Relaxed structures: R-3m NaScO2(0001) on P63mc ZnO(10-10)

2 cells of NaScO2(0001) on 1 of ZnO(10-10), with [11-20] along [1-210]; the film is strained by +2.4% and −4.8% in the plane and +0.8% along its normal. The learned potential PET-MAD placed the film on the substrate, for up to three pairs of terminations. DFT then relaxed up to 6 Å on each side of the interface, with the rest of the substrate held and the rest of the film rigid, and the same atoms of each slab alone.

The interface (8 Na, 32 O, 8 Sc and 16 Zn atoms), relaxed in r2SCAN+rVV10:
64
Lattice="3.232 0 0 0 5.2019 0 0 0 57.6" pbc="T T F"
O 1.613 3.217 7.242
Zn 1.609 5.027 7.566
Zn 3.229 2.608 8.044
O 3.225 0.644 8.171
O 3.231 3.235 10
Zn 3.231 5.194 10.073
O 1.615 0.644 10.95
Zn 1.615 2.624 10.918
Zn 1.616 0.002 12.804
O 1.616 3.228 12.804
O 0 0.627 13.737
Zn 0 2.603 13.737
Zn 0 0.002 15.603
O 0 3.228 15.603
O 1.616 0.627 16.536
Zn 1.616 2.603 16.536
Zn 1.616 0.002 18.402
O 1.616 3.228 18.402
O 0 0.627 19.335
Zn 0 2.603 19.335
Zn 0 0.002 21.201
O 0 3.228 21.201
O 1.616 0.627 22.134
Zn 1.616 2.603 22.134
Zn 1.616 5.201 23.958
O 1.616 3.239 24.054
O 0 0.71 24.78
Zn 0 2.667 25.06
Zn 0 0.072 26.573
O 0 3.246 26.998
O 1.616 0.601 27.549
Zn 1.616 2.472 27.963
Na 0 4.661 28.888
O 1.617 3.488 30.051
O 0.001 0.916 30.385
Sc 0.001 2.682 31.27
Sc 1.617 0.117 31.39
O 1.617 1.868 32.438
O 0.001 4.401 32.463
Na 0.001 1 34.035
Na 1.617 3.578 34.03
O 1.617 0.131 35.615
O 0.001 2.732 35.615
Sc 1.617 1.878 36.74
Sc 0.001 4.479 36.74
O 0.001 1.024 37.863
O 1.617 3.625 37.863
Na 1.617 0.144 39.437
Na 0.001 2.745 39.437
O 1.617 1.865 41.011
O 0.001 4.465 41.011
Sc 0.001 1.011 42.135
Sc 1.617 3.612 42.135
O 1.617 0.157 43.258
O 0.001 2.758 43.258
Na 1.617 1.885 44.84
Na 0.003 4.493 44.844
O 0 1.005 46.404
O 1.615 3.649 46.382
Sc 3.229 2.761 47.481
Sc 1.612 0.191 47.559
O 1.615 1.958 48.564
O 0 4.494 48.657
Na 1.618 3.647 49.977

The strained slab of R-3m NaScO2(0001) alone (8 Na, 16 O and 8 Sc atoms), relaxed in r2SCAN+rVV10:
32
Lattice="3.232 0 0 0 5.2019 0 0 0 34.56" pbc="T T F"
Na 0.005 4.944 6.75
O 1.62 4.099 8.017
O 0.004 1.427 8.122
Sc 0.004 3.193 9.131
Sc 1.62 0.624 9.22
O 1.62 2.386 10.279
O 0.004 4.939 10.309
Na 0.004 1.502 11.88
Na 1.62 4.091 11.872
O 1.619 0.632 13.46
O 0.003 3.233 13.46
Sc 1.619 2.379 14.584
Sc 0.003 4.98 14.584
O 0.003 1.525 15.707
O 1.619 4.126 15.707
Na 1.619 0.646 17.281
Na 0.003 3.247 17.281
O 1.619 2.366 18.855
O 0.003 4.967 18.855
Sc 0.003 1.512 19.979
Sc 1.619 4.113 19.979
O 1.619 0.658 21.102
O 0.003 3.259 21.102
Na 1.62 2.386 22.684
Na 0.005 4.995 22.688
O 0.002 1.506 24.249
O 1.618 4.15 24.226
Sc 3.231 3.263 25.326
Sc 1.615 0.692 25.403
O 1.618 2.46 26.409
O 0.002 4.995 26.502
Na 1.62 4.148 27.822
